Relaxed structures: NaBaSF

In NaBaSF, every Na atom was replaced by Li or K. Each began in the structure of NaBaSF, and the atoms and the lattice relaxed within its symmetry.

NaBaSF (P4/nmm), relaxed in LDA (VASP):
{"group": "P4/nmm", "origin": 2, "cell": {"a": 4.218, "c": 9.437}, "sites": [["Ba", "2c", 0.25, 0.25, 0.6571], ["F", "2b", 0.25, 0.75, 0.5], ["Na", "2a", 0.25, 0.75, 0], ["S", "2c", 0.25, 0.25, 0.1816]]}

NaBaSF (P4/nmm), relaxed in r2SCAN+D4 (our DFT code):
{"group": "P4/nmm", "origin": 2, "cell": {"a": 4.306, "c": 9.649}, "sites": [["Ba", "2c", 0.25, 0.25, 0.6571], ["F", "2b", 0.25, 0.75, 0.5], ["Na", "2a", 0.25, 0.75, 0], ["S", "2c", 0.25, 0.25, 0.1782]]}

LiBaSF (P4/nmm), relaxed in PBEsol (our DFT code):
{"group": "P4/nmm", "origin": 2, "cell": {"a": 4.133, "c": 9.014}, "sites": [["Ba", "2c", 0.25, 0.25, 0.6743], ["F", "2b", 0.25, 0.75, 0.5], ["Li", "2a", 0.25, 0.75, 0], ["S", "2c", 0.25, 0.25, 0.1492]]}

LiBaSF (P4/nmm), relaxed in r2SCAN+D4 (our DFT code):
{"group": "P4/nmm", "origin": 2, "cell": {"a": 4.166, "c": 9.091}, "sites": [["Ba", "2c", 0.25, 0.25, 0.6742], ["F", "2b", 0.25, 0.75, 0.5], ["Li", "2a", 0.25, 0.75, 0], ["S", "2c", 0.25, 0.25, 0.1476]]}

KBaSF (P4/nmm), relaxed in PBEsol (our DFT code):
{"group": "P4/nmm", "origin": 2, "cell": {"a": 4.418, "c": 10.126}, "sites": [["Ba", "2c", 0.25, 0.25, 0.6401], ["F", "2b", 0.25, 0.75, 0.5], ["K", "2a", 0.25, 0.75, 0], ["S", "2c", 0.25, 0.25, 0.2065]]}

KBaSF (P4/nmm), relaxed in LDA (VASP):
{"group": "P4/nmm", "origin": 2, "cell": {"a": 4.351, "c": 9.963}, "sites": [["Ba", "2c", 0.25, 0.25, 0.6407], ["F", "2b", 0.25, 0.75, 0.5], ["K", "2a", 0.25, 0.75, 0], ["S", "2c", 0.25, 0.25, 0.2078]]}

KBaSF (P4/nmm), relaxed in r2SCAN+D4 (our DFT code):
{"group": "P4/nmm", "origin": 2, "cell": {"a": 4.453, "c": 10.224}, "sites": [["Ba", "2c", 0.25, 0.25, 0.64], ["F", "2b", 0.25, 0.75, 0.5], ["K", "2a", 0.25, 0.75, 0], ["S", "2c", 0.25, 0.25, 0.2059]]}
